Relaxed structures from a DFT study of these cases:
- C on O's site with added F near the interface of amorphous SiO2 on amorphous InGaZnO4 (model 2)
- C on O's site near the interface of amorphous SiO2 on amorphous InGaZnO4 (model 2)

They can include metastable forms and reference structures, such as a clean host or a free molecule. Learned potentials proposed many of the starting structures, and made any amorphous part.

A periodic cell (CFGa20In20O149Si35Zn20, charge +3), relaxed in r2SCAN:
246
Lattice="11 0 0 0 11 0 0 0 26.7144" pbc="T T T"
O 3.488 9.096 0.001
In 8.432 5.899 0.085
Zn 9.012 1.179 0.173
O 6.997 1.528 0.174
Zn 10.737 3.534 0.571
O 7.214 4.043 0.57
O 6.65 6.971 0.685
Zn 5.854 0.218 0.862
O 6.741 9.527 0.859
O 9.726 10.535 0.913
Ga 2.548 10.503 1.009
Zn 2.696 7.585 1.143
O 9.725 7.762 1.156
O 4.214 0.053 1.74
Zn 2.396 2.549 1.678
O 3.937 6.251 1.674
O 9.579 2.416 1.813
O 1.48 9.157 1.773
O 1.048 4.072 1.984
O 1.607 0.841 2.062
O 9.091 5.351 2.074
In 8.489 9.2 2.117
Zn 10.581 0.695 2.332
Zn 10.731 6.586 2.275
In 7.901 3.479 2.53
In 5.71 6.673 2.543
O 3.492 3.28 3.043
O 1.472 6.825 2.965
In 2.814 5.226 3.126
O 6.612 2.028 3.307
O 7.457 7.685 3.374
Ga 4.559 10.283 3.406
O 9.004 10.73 3.487
Ga 1.68 8.585 3.588
In 0.028 3.559 3.71
O 6.758 5.103 3.654
O 3.581 8.751 3.695
Ga 8.489 6.037 3.762
O 6.351 10.222 3.764
Zn 1.927 0.736 4.049
Zn 4.843 2.369 4.025
Ga 7.47 0.657 4.186
O 0.244 1.62 4.254
O 10.037 6.83 4.344
O 9.131 4.047 4.36
O 4.419 6.243 4.428
O 3.808 0.62 4.459
O 0.929 9.982 4.591
O 1.568 4.612 5.026
Zn 6.858 8.714 5.032
Zn 10.152 0.155 5.092
Ga 5.741 5.187 5.321
O 8.572 1.291 5.549
Ga 3.748 7.696 5.471
O 1.842 7.793 5.547
O 4.641 3.644 5.648
In 0.308 6.34 5.929
O 6.718 6.803 6.018
O 5.007 9.021 5.997
Ga 2.806 3.634 6.062
O 6.019 1.026 6.315
In 9.024 3.192 6.341
O 8.098 9.536 6.305
Ga 1.062 9.448 6.44
In 4.208 0.062 6.492
O 7.05 4.306 6.549
O 2.578 1.817 6.562
O 9.668 5.3 6.859
O 10.995 10.966 6.902
Ga 7.962 5.876 7.018
Zn 7.701 0.315 7.135
O 10.96 2.986 7.107
O 4.108 6.655 7.104
Zn 6.03 2.736 7.211
O 2.635 9.858 7.32
Ga 0.899 1.453 7.383
O 10.787 8.326 7.426
Zn 5.671 7.809 7.466
Ga 8.983 8.755 7.666
O 2.76 4.171 7.857
O 8.028 2.097 8.035
O 1.175 6.25 7.99
Zn 0.59 4.364 8.273
Ga 3.043 5.991 8.424
O 8.145 7.153 8.372
Zn 3.387 2.411 8.587
O 4.33 0.567 8.659
O 8.393 9.894 9.019
O 1.486 1.807 9.122
O 5.414 3.025 9.111
Ga 0.71 7.735 9.143
O 5.444 8.653 9.128
In 3.546 9.603 9.18
O 10.005 4.613 9.603
O 7.504 4.705 9.631
Ga 7.94 2.818 9.663
O 2.682 7.618 9.668
Ga 8.839 6.191 9.854
O 0.749 9.552 9.904
O 4.153 5.537 10.044
F 1.653 4.923 10.134
Zn 9.923 9.974 10.147
Ga 5.725 4.543 10.159
O 10.284 7.353 10.263
In 5.153 1.187 10.484
In 6.991 8.843 10.478
O 9.62 2.725 10.633
C 10.027 3.924 10.721
Ga 1.623 1.859 10.892
O 3.469 2.516 10.889
O 7.102 2.026 11.143
O 3.475 10.561 11.091
Ga 2.879 4.228 11.341
Ga 3.776 7.042 11.267
O 7.93 7 11.284
O 6.064 10.519 11.464
O 8.764 9.664 11.718
In 1.6 9.866 11.781
O 5.387 7.801 11.941
O 0.732 0.762 12.027
O 5.813 4.625 12.018
O 1.373 3.323 12.099
Zn 10.761 4.604 12.396
In 9.667 7.868 12.445
O 2.813 8.198 12.424
O 3.111 5.604 12.516
In 7.612 0.327 12.572
In 4.468 9.637 12.849
Zn 6.948 3.299 12.85
In 6.757 6.323 12.935
O 10.911 6.346 13.019
Zn 1.534 7.119 13.47
O 0.43 9.035 13.452
O 6.27 1.752 13.696
O 8.127 4.663 13.659
In 0.857 2.007 13.752
O 2.569 10.531 13.827
O 9.097 0.744 13.856
O 10.381 3.406 14.024
O 8.225 7.524 14
O 5.75 10.372 14.287
In 3.57 5.112 14.461
O 2.565 3.104 14.578
O 5.358 6.303 14.559
Si 1.288 9.909 14.572
Si 9.133 4.075 14.832
O 0.31 0.179 15.004
Si 5.769 0.846 14.961
Si 9.63 0.029 15.176
O 2.272 6.547 15.259
O 9.115 9.519 15.36
O 4.33 1.352 15.525
Si 8.266 8.146 15.508
O 8.18 3.05 15.635
O 4.13 8.269 15.834
Si 3.359 2.553 15.897
O 9.811 5.059 15.928
Si 5.424 7.296 15.885
O 6.703 8.243 15.937
O 1.58 9.008 15.866
O 6.765 0.959 16.236
O 4.223 3.975 16.207
Si 2.616 7.823 16.246
O 9.351 0.856 16.515
Si 8.069 1.818 16.676
O 8.934 7.305 16.69
O 2.329 2.194 17.039
O 5.306 6.236 17.105
Si 9.445 5.892 17.278
Si 4.862 4.754 17.56
O 2.56 7.534 17.8
O 6.062 3.846 18.045
O 8.332 5.077 18.117
O 8.114 2.381 18.177
O 0.481 0.834 18.29
O 10.658 6.219 18.283
Si 1.744 1.841 18.512
O 3.687 4.808 18.63
Si 7.547 3.797 18.711
O 1.273 3.214 19.21
O 9.87 9.759 19.288
O 2.901 1.083 19.361
Si 2.621 7.922 19.383
Si 10.778 0.093 19.56
O 3.09 9.443 19.604
Si 10.905 6.579 19.861
O 1.169 7.577 19.971
O 3.68 6.97 20.118
Si 3.824 5.372 20.169
O 7.506 3.804 20.309
Si 2.623 10.808 20.349
O 9.851 1.161 20.359
O 9.697 7.435 20.524
O 1.027 10.708 20.533
O 0.157 5.159 20.617
Si 9.288 8.999 20.647
Si 1.242 3.951 20.659
O 5.302 5.108 20.671
O 2.683 4.615 21.002
O 7.691 9.068 20.959
Si 6.503 4.383 21.448
O 0.984 2.788 21.747
O 3.307 0.055 21.774
Si 9.348 0.614 21.808
O 9.838 10.017 21.842
O 7.729 0.56 21.879
O 5.58 9.926 22.208
Si 7.176 10.041 22.18
O 5.847 3.163 22.274
O 7.232 5.474 22.348
Si 4.373 10.711 22.931
O 9.995 1.538 22.958
Si 0.436 2.256 23.163
O 9.563 5.002 23.408
O 8.763 7.427 23.351
Si 8.215 5.907 23.549
O 4.982 1.045 23.618
Si 5.328 2.616 23.68
O 7.766 9.756 23.671
O 1.361 1.218 24.014
O 3.703 9.82 24.099
O 3.944 3.341 24.19
O 0.455 3.494 24.188
O 0.909 6.015 24.249
Si 8.815 8.709 24.335
Si 10.747 4.901 24.473
O 6.479 2.936 24.788
O 3.224 7.295 24.761
O 10.262 9.216 24.766
O 7.54 5.7 24.974
Si 3.947 8.68 25.215
O 5.548 8.443 25.344
Si 2.039 6.359 25.351
Si 1.179 1.272 25.63
Si 3.445 3.52 25.71
O 8.118 8.262 25.765
O 2.709 4.943 25.908
O 10.228 4.924 26.036
O 10.769 1.851 26.185
O 1.476 10.797 26.221
O 2.373 2.342 26.252
Si 6.363 2.993 26.4
Si 6.67 8.309 26.472
O 1.303 7.163 26.556
O 4.739 3.201 26.692
In 0.002 9.03 26.663

A periodic cell (CFGa20In20O149Si35Zn20, net moment 1 μB), relaxed in r2SCAN:
246
Lattice="11 0 0 0 11 0 0 0 26.7144" pbc="T T T"
In 0.019 9.018 0.028
O 7.036 1.486 0.14
In 8.463 5.87 0.129
O 3.507 9.049 0.089
Zn 9.056 1.151 0.227
O 7.268 3.997 0.55
Zn 10.749 3.514 0.607
O 6.691 6.945 0.709
O 6.799 9.519 0.884
Zn 5.946 0.237 1.01
O 9.762 10.517 0.969
Ga 2.568 10.495 1.083
Zn 2.691 7.553 1.214
O 9.736 7.743 1.21
O 3.98 6.227 1.65
Zn 2.371 2.512 1.711
O 4.255 0.029 1.762
O 9.586 2.39 1.798
O 1.46 9.148 1.798
O 1.058 4.048 2.001
O 1.635 0.813 2.135
O 9.125 5.312 2.105
In 8.505 9.2 2.212
Zn 10.74 6.56 2.341
Zn 10.58 0.684 2.444
In 7.934 3.438 2.563
In 5.75 6.636 2.563
O 3.579 3.294 2.917
O 1.516 6.815 2.951
In 2.868 5.209 3.126
O 6.662 1.934 3.256
O 7.516 7.629 3.412
Ga 4.605 10.242 3.432
O 8.997 10.746 3.536
O 6.796 5.054 3.644
Ga 1.666 8.58 3.627
O 3.577 8.732 3.653
O 6.41 10.167 3.715
In 0.075 3.566 3.771
Ga 8.529 5.979 3.837
Zn 4.89 2.35 3.907
Zn 1.939 0.773 4.218
O 0.2 1.601 4.254
O 3.875 0.618 4.43
Ga 7.418 0.635 4.368
O 9.164 4.047 4.412
O 4.484 6.228 4.376
O 10.109 6.753 4.398
O 0.944 9.983 4.634
O 1.645 4.571 5.031
Zn 6.955 8.682 5.074
Zn 10.131 0.067 5.161
Ga 5.786 5.17 5.33
Ga 3.802 7.718 5.395
O 4.716 3.56 5.515
O 1.876 7.791 5.537
O 8.648 1.298 5.612
O 5.07 9.044 5.908
Ga 2.892 3.518 6.017
In 0.395 6.274 5.986
O 6.786 6.778 6.067
O 6.166 0.945 6.186
O 8.311 9.562 6.183
O 2.425 1.74 6.323
In 9.064 3.181 6.404
In 4.289 0.11 6.466
O 7.056 4.289 6.516
Ga 1.129 9.434 6.492
O 4.182 6.675 6.947
O 9.673 5.281 7.032
O 0.013 10.923 6.958
Zn 6.044 2.688 7.165
Ga 7.903 5.825 7.228
Zn 7.817 0.319 7.269
O 2.73 9.915 7.262
Ga 0.917 1.441 7.45
O 10.919 2.974 7.398
Zn 5.674 7.855 7.451
O 10.911 8.294 7.563
Ga 9.1 8.835 7.641
O 3.241 4.027 7.747
O 7.964 2.184 8.023
O 1.371 6.126 7.954
Ga 3.184 5.821 8.19
O 8.198 7.339 8.356
Zn 0.07 4.613 8.518
O 4.459 0.792 8.593
Zn 3.262 2.467 8.843
O 8.397 10.037 8.89
O 5.495 8.917 8.983
O 1.689 1.258 9.143
O 5.722 3.16 9.177
Ga 0.706 7.553 9.234
In 3.595 9.819 9.15
O 7.529 5.006 9.318
Ga 7.71 2.984 9.627
F 1.465 3.918 9.743
O 4.35 5.998 9.654
O 2.527 7.979 9.674
O 10.558 6.14 9.834
Ga 8.765 6.321 9.841
Ga 5.69 4.825 9.99
O 9.412 1.32 10.216
Zn 9.813 10.417 10.199
C 10.125 2.355 10.347
O 9.508 3.491 10.278
In 6.959 9.069 10.432
O 0.056 8.945 10.531
In 5.136 1.353 10.558
Ga 1.072 2.158 10.656
O 3.582 2.707 10.895
Ga 3.676 7.18 11.065
O 3.472 10.64 11.069
O 8.106 7.275 11.246
O 7.099 2.266 11.262
O 6.052 10.722 11.481
In 1.591 9.922 11.722
O 8.618 9.877 11.738
O 5.892 4.949 11.807
O 5.395 7.95 11.774
O 0.722 0.787 11.944
O 2.69 5.813 11.884
Ga 3.034 3.992 12.075
O 1.257 3.369 12.185
Zn 10.94 4.756 12.34
O 2.864 8.319 12.419
In 9.729 8.212 12.458
In 7.657 0.576 12.56
Zn 6.717 3.516 12.815
O 10.849 6.522 12.814
In 6.782 6.593 12.83
In 4.457 9.736 12.817
Zn 1.633 7.023 13.245
O 0.397 9.148 13.464
In 0.527 1.938 13.685
O 6.319 1.875 13.726
O 10.118 3.535 13.745
O 7.887 4.862 13.708
O 9.261 0.822 13.868
O 2.566 10.558 13.85
O 8.234 7.718 13.98
In 3.8 5.081 14.24
O 5.723 10.464 14.292
O 5.405 6.517 14.461
Si 1.3 9.929 14.586
Si 8.986 4.188 14.711
O 1.992 2.803 14.843
Si 5.718 0.947 14.932
O 2.404 6.549 15.085
O 0.321 0.147 15.153
Si 9.66 0.093 15.245
O 4.268 1.491 15.371
Si 8.245 8.236 15.517
O 9.011 9.651 15.456
O 8.125 3.115 15.564
O 9.747 5.085 15.845
O 1.566 8.959 15.843
Si 3.137 2.498 15.889
Si 5.403 7.348 15.867
O 4.134 8.344 15.9
Si 2.622 7.778 16.143
O 6.715 8.241 16.055
O 6.696 1.052 16.239
O 3.944 3.97 16.204
O 9.318 0.977 16.537
Si 8.01 1.915 16.63
O 9.023 7.382 16.634
O 5.181 6.186 16.99
Si 9.374 5.915 17.188
O 2.561 2.003 17.28
Si 4.683 4.727 17.474
O 2.502 7.43 17.708
O 5.921 3.855 17.972
O 8.146 5.195 17.967
O 8.055 2.506 18.127
O 10.548 6.103 18.278
O 0.506 0.77 18.376
Si 1.773 1.776 18.637
Si 7.412 3.903 18.607
O 3.626 4.815 18.668
O 1.25 3.179 19.244
Si 2.536 7.876 19.266
O 9.807 9.721 19.319
O 2.974 9.411 19.499
Si 10.752 0.029 19.605
O 2.838 1.064 19.634
Si 10.834 6.519 19.825
O 1.083 7.536 19.867
O 3.585 6.987 20.096
O 7.416 3.941 20.213
Si 3.768 5.394 20.183
O 9.832 1.109 20.402
Si 2.547 10.679 20.423
O 9.646 7.383 20.524
O 0.117 5.129 20.625
O 0.953 10.574 20.609
Si 1.214 3.93 20.68
Si 9.247 8.947 20.676
O 5.23 5.2 20.766
O 2.641 4.621 21.033
O 7.656 9.019 21.014
Si 6.477 4.449 21.434
O 0.957 2.764 21.769
O 7.716 0.519 21.927
Si 9.337 0.565 21.852
O 9.799 9.959 21.88
O 3.238 10.77 21.858
Si 7.178 9.996 22.249
O 5.876 3.192 22.251
O 7.268 5.486 22.35
O 5.588 9.857 22.303
O 9.998 1.487 22.994
Si 4.364 10.648 22.991
Si 0.436 2.223 23.193
O 9.602 5 23.412
O 8.799 7.42 23.373
O 4.943 1.065 23.507
Si 5.343 2.618 23.648
Si 8.248 5.897 23.566
O 7.796 9.735 23.73
O 1.378 1.191 24.028
O 3.976 3.351 24.184
O 0.462 3.472 24.197
O 3.755 9.85 24.248
O 0.951 5.989 24.268
Si 8.856 8.687 24.383
Si 10.776 4.888 24.493
O 6.506 2.882 24.755
O 3.248 7.298 24.793
O 10.302 9.191 24.815
O 7.584 5.672 24.987
Si 3.979 8.658 25.314
Si 2.07 6.347 25.383
O 5.58 8.408 25.402
Si 1.222 1.249 25.656
Si 3.487 3.505 25.718
O 8.153 8.222 25.792
O 2.751 4.928 25.913
O 10.253 4.904 26.047
O 10.81 1.832 26.19
O 2.415 2.328 26.24
O 1.534 10.786 26.255
Si 6.414 2.952 26.379
Si 6.715 8.296 26.522
O 1.321 7.139 26.578
O 4.795 3.181 26.665

A periodic cell (CFGa20In20O149Si35Zn20, net moment 1 μB), relaxed in r2SCAN:
246
Lattice="11 0 0 0 11 0 0 0 26.7144" pbc="T T T"
In 8.395 5.803 0.083
In 10.983 9.052 0.055
Zn 9.009 1.17 0.225
O 6.973 1.464 0.151
O 3.52 9.068 0.158
O 7.235 3.969 0.522
Zn 10.71 3.525 0.609
O 6.705 6.927 0.734
O 6.789 9.504 0.892
Zn 5.885 0.191 0.99
O 9.731 10.558 0.982
Ga 2.531 10.54 1.103
Zn 2.646 7.582 1.238
O 9.714 7.818 1.269
Zn 2.339 2.565 1.716
O 3.938 6.252 1.666
O 4.209 0.085 1.786
O 9.517 2.421 1.776
O 1.42 9.197 1.802
O 1 4.093 2.007
O 1.602 0.868 2.149
O 9.063 5.341 2.079
Zn 10.696 6.57 2.324
In 8.479 9.241 2.253
Zn 10.545 0.743 2.436
In 7.87 3.452 2.567
In 5.695 6.683 2.57
O 3.528 3.349 2.936
O 1.469 6.855 2.933
In 2.819 5.259 3.171
O 6.575 2.016 3.343
O 7.442 7.662 3.438
Ga 4.533 10.293 3.455
O 8.917 10.829 3.527
O 6.724 5.087 3.619
Ga 1.611 8.623 3.627
O 3.518 8.778 3.675
O 6.334 10.207 3.733
In 0.04 3.636 3.789
Ga 8.459 6.005 3.808
Zn 4.792 2.415 4.009
O 0.133 1.666 4.235
Zn 1.888 0.861 4.256
Ga 7.331 0.676 4.402
O 9.118 4.096 4.38
O 4.411 6.285 4.392
O 10.035 6.777 4.375
O 3.823 0.653 4.482
O 0.883 10.052 4.6
Zn 10.063 0.136 5.14
O 1.531 4.662 5.054
Zn 6.84 8.702 5.092
Ga 5.696 5.171 5.305
Ga 3.697 7.741 5.438
O 1.78 7.836 5.504
O 8.584 1.353 5.625
O 4.538 3.67 5.579
In 0.241 6.398 6.022
O 4.993 9.044 5.955
Ga 2.745 3.651 6.147
O 6.621 6.755 6.096
O 8.243 9.599 6.092
O 6.125 0.988 6.213
O 2.345 1.83 6.293
In 8.966 3.254 6.368
O 7.003 4.248 6.382
Ga 1.046 9.53 6.449
In 4.245 0.114 6.512
O 10.96 0.027 6.921
O 3.959 6.686 7.007
O 9.495 5.346 7.065
Zn 6.091 2.713 7.216
Zn 7.804 0.397 7.27
O 10.832 3.045 7.343
Ga 7.679 5.813 7.313
O 2.648 9.902 7.26
Ga 0.867 1.531 7.424
O 10.804 8.372 7.387
Zn 5.543 7.768 7.469
Ga 8.985 8.845 7.557
O 2.792 4.149 7.907
O 1.04 6.178 7.998
O 8 2.278 8.107
Zn 10.838 4.624 8.439
Ga 2.941 5.996 8.357
O 8.143 7.412 8.355
O 4.384 0.601 8.589
O 8.314 10.125 8.775
Zn 3.306 2.559 8.945
O 5.372 3.074 8.956
O 1.611 1.526 9.116
O 7.167 5.235 9.054
Ga 0.625 7.814 9.148
O 5.388 8.703 9.064
In 3.515 9.676 9.155
O 2.532 7.698 9.511
Ga 8.561 2.675 9.791
O 4.164 5.758 9.817
Ga 8.682 6.155 9.811
Ga 5.633 4.628 9.921
O 0.489 9.564 9.982
Zn 9.801 10.521 9.992
F 1.142 4.846 10.108
O 9.883 1.442 10.156
O 9.44 4.354 10.178
O 10.287 7.083 10.168
In 7.026 8.921 10.281
In 5.332 1.312 10.356
Ga 0.566 2.013 10.555
O 3.834 2.639 10.902
O 3.464 10.541 11.04
O 7.329 2.114 11.092
C 1.113 3.829 11.091
Ga 3.723 7.035 11.158
O 7.884 7.103 11.188
O 6.083 10.592 11.297
O 8.722 9.703 11.519
O 5.976 4.729 11.749
In 1.544 10.078 11.702
Ga 2.901 3.823 11.871
O 5.314 7.853 11.888
O 0.911 1.07 12.102
Zn 10.311 4.561 12.089
In 9.684 7.919 12.223
O 2.688 8.211 12.251
O 3.16 5.645 12.377
In 7.611 0.346 12.456
Zn 6.955 3.355 12.668
In 4.394 9.639 12.732
O 10.801 6.256 12.804
In 6.701 6.415 12.773
Zn 1.524 6.907 13.141
O 0.309 9.037 13.269
O 8.28 4.635 13.449
O 6.229 1.833 13.543
O 2.859 3.292 13.623
O 10.447 3.337 13.744
O 8.199 7.541 13.849
O 2.458 10.469 13.774
O 8.975 0.676 13.862
In 1.11 2.004 13.924
O 5.656 10.448 14.153
In 3.587 5.06 14.382
O 5.412 6.18 14.477
Si 1.157 9.807 14.452
Si 9.247 4.003 14.638
Si 5.668 0.943 14.786
O 0.202 0.028 14.982
O 2.213 6.452 15.112
Si 9.562 10.959 15.148
O 4.221 1.438 15.327
Si 8.217 8.079 15.376
O 9.028 9.462 15.37
O 8.27 3.018 15.477
O 4.079 8.189 15.615
O 1.477 8.872 15.721
O 1.7 2.38 15.803
O 9.904 4.952 15.797
Si 5.374 7.221 15.755
O 6.66 8.155 15.852
O 6.663 1.057 16.079
Si 2.565 7.737 16.054
Si 3.234 2.362 16.19
O 3.959 3.935 16.218
O 9.262 0.788 16.497
Si 8.02 1.814 16.528
O 8.906 7.18 16.509
O 5.145 6.2 16.998
Si 9.442 5.793 17.108
Si 4.701 4.723 17.485
O 2.592 7.526 17.642
O 3.236 1.949 17.743
O 5.957 3.868 17.939
O 8.287 5.022 17.94
O 8.002 2.376 18.043
O 10.595 6.154 18.183
O 0.783 0.793 18.425
Si 7.45 3.794 18.565
O 3.648 4.84 18.673
Si 2.05 1.781 18.822
Si 2.603 7.93 19.209
O 1.426 3.202 19.277
O 9.874 9.789 19.256
O 3.018 9.468 19.468
Si 10.874 0.058 19.565
Si 10.882 6.559 19.734
O 1.151 7.551 19.781
O 2.891 1.091 20.029
O 3.665 7.052 20.036
O 7.423 3.843 20.174
Si 3.822 5.46 20.169
O 9.95 1.149 20.353
O 9.707 7.44 20.441
O 0.162 5.168 20.538
Si 2.565 10.6 20.549
Si 9.299 9.003 20.604
O 0.967 10.488 20.631
Si 1.289 4.003 20.679
O 5.3 5.245 20.701
O 7.705 9.063 20.96
O 2.69 4.741 21.06
Si 6.516 4.449 21.378
Si 9.401 0.608 21.79
O 1.002 2.874 21.797
O 9.826 9.995 21.837
O 7.777 0.558 21.876
O 3.185 10.456 22.004
Si 7.245 10.034 22.212
O 5.859 3.262 22.251
O 7.347 5.488 22.257
O 5.654 9.9 22.312
O 10.037 1.537 22.943
Si 4.403 10.621 23.028
Si 0.463 2.28 23.189
O 4.861 1.124 23.375
O 9.621 5.005 23.402
O 8.814 7.426 23.361
Si 8.264 5.9 23.52
Si 5.295 2.65 23.615
O 7.844 9.758 23.702
O 1.381 1.228 24.032
O 3.941 3.386 24.182
O 0.474 3.498 24.235
O 0.935 6.029 24.278
Si 8.868 8.69 24.375
O 3.902 9.944 24.396
Si 10.777 4.913 24.501
O 6.452 2.837 24.747
O 3.203 7.378 24.806
O 10.307 9.193 24.828
O 7.553 5.657 24.92
Si 2.047 6.399 25.395
O 5.574 8.329 25.448
Si 3.995 8.679 25.384
Si 1.2 1.283 25.658
Si 3.454 3.546 25.715
O 8.154 8.208 25.78
O 2.745 4.983 25.913
O 10.23 4.929 26.048
O 10.778 1.845 26.193
O 2.372 2.383 26.252
O 1.53 10.823 26.259
Si 6.36 2.925 26.369
Si 6.734 8.272 26.539
O 1.287 7.17 26.596
O 4.754 3.199 26.664

A periodic cell (CFGa20In20O149Si35Zn20, charge +1), relaxed in r2SCAN:
246
Lattice="11 0 0 0 11 0 0 0 26.7144" pbc="T T T"
In 0.018 9.024 0.03
In 8.457 5.863 0.117
O 3.513 9.054 0.093
Zn 9.059 1.162 0.233
O 7.039 1.492 0.163
Zn 10.759 3.522 0.6
O 7.269 3.998 0.562
O 6.692 6.936 0.72
O 6.795 9.507 0.886
Zn 5.927 0.214 0.953
O 9.759 10.528 0.975
Ga 2.57 10.496 1.084
Zn 2.699 7.557 1.208
O 9.742 7.764 1.231
Zn 2.384 2.515 1.698
O 3.982 6.229 1.66
O 4.259 0.036 1.761
O 9.61 2.409 1.825
O 1.467 9.151 1.806
O 1.068 4.063 2
O 1.643 0.818 2.143
O 9.132 5.324 2.106
In 8.502 9.21 2.211
Zn 10.753 6.567 2.325
Zn 10.592 0.68 2.44
In 7.94 3.449 2.565
In 5.755 6.634 2.567
O 3.548 3.284 2.96
O 1.518 6.817 2.963
In 2.863 5.212 3.125
O 6.673 1.964 3.29
O 7.516 7.636 3.423
Ga 4.614 10.251 3.428
O 9.004 10.748 3.541
Ga 1.674 8.585 3.627
In 0.067 3.551 3.74
O 6.81 5.064 3.652
O 3.586 8.74 3.66
O 6.417 10.175 3.72
Ga 8.54 5.992 3.832
Zn 4.895 2.359 3.917
Zn 1.95 0.781 4.213
O 0.21 1.603 4.264
O 3.884 0.62 4.434
Ga 7.429 0.642 4.364
O 9.183 4.056 4.414
O 4.491 6.233 4.377
O 10.115 6.76 4.407
O 0.954 9.987 4.635
O 1.629 4.574 5.032
Zn 6.956 8.69 5.08
Zn 10.14 0.075 5.161
Ga 5.793 5.178 5.333
Ga 3.807 7.725 5.394
O 4.714 3.575 5.522
O 1.878 7.793 5.538
O 8.653 1.301 5.612
O 5.076 9.049 5.913
Ga 2.886 3.528 6.013
In 0.395 6.28 5.986
O 6.784 6.776 6.086
O 6.165 0.95 6.194
O 8.309 9.568 6.19
O 2.431 1.748 6.322
In 9.068 3.186 6.398
In 4.292 0.115 6.468
O 7.068 4.287 6.505
Ga 1.134 9.441 6.488
O 4.178 6.682 6.943
O 9.674 5.289 7.028
O 0.02 10.928 6.956
Zn 6.05 2.694 7.158
Ga 7.901 5.82 7.246
Zn 7.822 0.323 7.269
O 2.736 9.918 7.26
Ga 0.92 1.45 7.444
O 10.922 2.982 7.387
Zn 5.673 7.855 7.453
O 10.913 8.302 7.553
Ga 9.103 8.842 7.645
O 3.233 4.036 7.743
O 1.367 6.129 7.939
O 7.968 2.185 8.015
Ga 3.18 5.83 8.187
O 8.205 7.348 8.355
Zn 0.066 4.617 8.517
O 4.453 0.793 8.594
Zn 3.255 2.481 8.847
O 8.4 10.039 8.896
O 5.497 8.918 8.982
O 1.684 1.271 9.139
In 3.598 9.82 9.148
O 5.727 3.165 9.161
Ga 0.705 7.562 9.226
O 7.528 5.02 9.286
Ga 7.702 2.973 9.622
O 4.359 6.003 9.64
F 1.46 3.923 9.736
O 2.532 7.974 9.65
O 10.558 6.156 9.813
Ga 8.767 6.324 9.839
Ga 5.692 4.824 9.98
O 9.401 1.331 10.206
Zn 9.808 10.431 10.218
C 10.111 2.367 10.336
O 9.492 3.502 10.256
In 6.961 9.062 10.431
O 0.062 8.959 10.511
In 5.132 1.356 10.557
Ga 1.054 2.168 10.65
O 3.6 2.725 10.884
Ga 3.68 7.175 11.056
O 3.466 10.641 11.058
O 8.105 7.273 11.241
O 7.084 2.252 11.254
O 6.041 10.714 11.46
In 1.587 9.928 11.718
O 8.605 9.869 11.736
O 5.912 4.946 11.79
O 5.4 7.947 11.764
O 0.703 0.785 11.925
O 2.687 5.811 11.86
Ga 3.042 3.995 12.08
O 1.264 3.363 12.179
Zn 10.954 4.748 12.392
O 2.865 8.319 12.396
In 9.721 8.211 12.469
In 7.618 0.553 12.583
Zn 6.727 3.512 12.811
O 10.858 6.527 12.789
In 6.785 6.584 12.832
In 4.452 9.728 12.81
Zn 1.642 7.02 13.236
O 0.397 9.144 13.446
In 0.543 1.926 13.682
O 6.286 1.885 13.721
O 7.907 4.852 13.693
O 10.132 3.519 13.761
O 2.559 10.556 13.828
O 9.236 0.807 13.857
O 8.233 7.711 13.976
In 3.793 5.071 14.256
O 5.745 10.47 14.254
O 5.405 6.506 14.45
Si 1.296 9.925 14.574
Si 8.989 4.177 14.717
O 2.027 2.794 14.81
Si 5.714 0.943 14.932
O 0.314 0.148 15.126
O 2.398 6.547 15.075
Si 9.651 0.087 15.234
O 4.261 1.448 15.401
O 9.02 9.638 15.447
Si 8.245 8.227 15.518
O 8.116 3.107 15.557
O 9.747 5.077 15.847
O 1.565 8.958 15.827
Si 3.14 2.482 15.892
Si 5.401 7.34 15.858
O 4.132 8.339 15.876
O 6.71 8.238 16.04
Si 2.621 7.777 16.137
O 6.707 1.035 16.225
O 3.957 3.952 16.194
O 9.323 0.976 16.525
Si 8.012 1.907 16.628
O 9.015 7.37 16.631
O 5.174 6.176 16.975
Si 9.373 5.906 17.195
O 2.522 2.014 17.27
Si 4.685 4.718 17.473
O 2.504 7.437 17.701
O 5.923 3.848 17.97
O 8.146 5.183 17.969
O 8.054 2.494 18.124
O 10.546 6.102 18.282
O 0.49 0.768 18.381
Si 1.756 1.776 18.639
Si 7.412 3.891 18.611
O 3.623 4.807 18.658
O 1.237 3.176 19.251
Si 2.537 7.875 19.264
O 9.8 9.721 19.331
O 2.975 9.41 19.502
Si 10.745 0.027 19.616
O 2.832 1.061 19.622
Si 10.834 6.519 19.83
O 1.085 7.533 19.863
O 3.59 6.981 20.083
O 7.416 3.926 20.215
Si 3.767 5.388 20.175
O 9.829 1.106 20.418
Si 2.546 10.68 20.422
O 9.647 7.382 20.533
O 0.115 5.131 20.633
O 0.952 10.574 20.613
Si 1.21 3.931 20.685
Si 9.245 8.944 20.687
O 5.229 5.187 20.755
O 2.64 4.619 21.028
O 7.655 9.014 21.029
Si 6.475 4.443 21.431
O 0.958 2.771 21.782
Si 9.338 0.56 21.868
O 9.798 9.953 21.895
O 3.238 10.78 21.857
O 7.717 0.514 21.952
O 5.876 3.193 22.263
O 7.266 5.485 22.344
O 5.585 9.857 22.313
Si 7.176 9.991 22.261
O 10.002 1.482 23.011
Si 4.36 10.65 22.992
Si 0.437 2.224 23.201
O 9.594 4.986 23.419
O 8.806 7.408 23.384
O 4.936 1.065 23.522
Si 8.242 5.888 23.563
Si 5.341 2.616 23.654
O 7.785 9.719 23.746
O 1.383 1.195 24.041
O 3.977 3.354 24.197
O 0.461 3.468 24.216
O 0.944 5.99 24.277
O 3.752 9.851 24.251
Si 8.855 8.677 24.388
Si 10.772 4.885 24.495
O 6.501 2.876 24.77
O 3.241 7.297 24.806
O 10.296 9.193 24.826
O 7.571 5.661 24.984
Si 3.977 8.659 25.313
Si 2.062 6.346 25.392
O 5.577 8.398 25.408
Si 1.222 1.252 25.663
Si 3.487 3.51 25.727
O 8.158 8.2 25.803
O 2.744 4.929 25.929
O 10.25 4.91 26.053
O 10.812 1.835 26.211
O 2.417 2.329 26.26
O 1.528 10.788 26.266
Si 6.41 2.955 26.389
Si 6.715 8.282 26.521
O 1.316 7.137 26.593
O 4.792 3.187 26.684
